Relaxed point defects in CaRh2Zn3 (P6/mmm)

Each is one defect in a periodic cell, named by the atoms that it adds and removes. Nearby atoms may have rearranged, and its site needn't be the most stable one. Unless it was free, the lattice is the bulk crystal's, which may come from another functional.

One Ca vacancy (Ca8Rh18Zn27), relaxed in PBEsol:
53
Lattice="0 9.2521 0 8.0126 -4.6261 0 0 0 -12.066" pbc="T T T"
Zn 6.691 -2.336 -10.08
Zn 2.644 0 -10.08
Zn 1.322 2.29 -10.08
Zn 6.691 2.336 -10.08
Zn 5.369 4.626 -10.08
Zn 1.322 6.962 -10.08
Zn 4.006 -2.313 -10.032
Zn 4.006 2.313 -10.032
Zn 0 4.626 -10.032
Rh 5.355 -3.092 -8.05
Rh 2.658 -1.534 -8.05
Ca 0 0 -8.12
Rh 2.658 1.534 -8.05
Rh 0 3.069 -8.05
Rh 5.355 3.092 -8.05
Rh 0 6.183 -8.05
Ca 5.342 0 -8.046
Ca 2.671 4.626 -8.046
Zn 4.006 -2.313 -6.033
Zn 6.68 -2.318 -6.033
Zn 2.665 0 -6.033
Zn 1.332 2.308 -6.033
Zn 4.006 2.313 -6.033
Zn 6.68 2.318 -6.033
Zn 0 4.626 -6.033
Zn 5.348 4.626 -6.033
Zn 1.332 6.944 -6.033
Rh 5.355 -3.092 -4.016
Rh 2.658 -1.534 -4.016
Ca 5.342 0 -4.02
Rh 2.658 1.534 -4.016
Rh 0 3.069 -4.016
Rh 5.355 3.092 -4.016
Ca 2.671 4.626 -4.02
Rh 0 6.183 -4.016
Ca 0 0 -3.946
Zn 4.006 -2.313 -2.034
Zn 6.691 -2.336 -1.986
Zn 2.644 0 -1.986
Zn 1.322 2.29 -1.986
Zn 4.006 2.313 -2.034
Zn 6.691 2.336 -1.986
Zn 0 4.626 -2.034
Zn 5.369 4.626 -1.986
Zn 1.322 6.962 -1.986
Rh 5.299 -3.059 0
Rh 2.714 -1.567 0
Ca 5.342 0 0
Rh 2.714 1.567 0
Rh 0 3.133 0
Rh 5.299 3.059 0
Ca 2.671 4.626 0
Rh 0 6.119 0
